Relaxed crystal structures

FrCdAs (P4/nmm), relaxed in r2SCAN+rVV10:
{"group": "P4/nmm", "origin": 2, "cell": {"a": 4.647, "c": 8.926}, "sites": [["Fr", "2c", 0.25, 0.25, 0.3528], ["Cd", "2a", 0.75, 0.25, 0], ["As", "2c", 0.25, 0.25, 0.8239]]}

KZnAs (P4/nmm), relaxed in r2SCAN:
{"group": "P4/nmm", "origin": 2, "cell": {"a": 4.312, "c": 7.815}, "sites": [["K", "2c", 0.25, 0.25, 0.3438], ["Zn", "2a", 0.75, 0.25, 0], ["As", "2c", 0.25, 0.25, 0.8137]]}

KCdAs (Pnma), relaxed in r2SCAN+rVV10:
{"group": "Pnma", "cell": {"a": 8.163, "b": 4.695, "c": 7.933}, "sites": [["K", "4c", 0.004, 0.25, 0.6703], ["Cd", "4c", 0.1538, 0.25, 0.0799], ["As", "4c", 0.8088, 0.25, 0.1059]]}
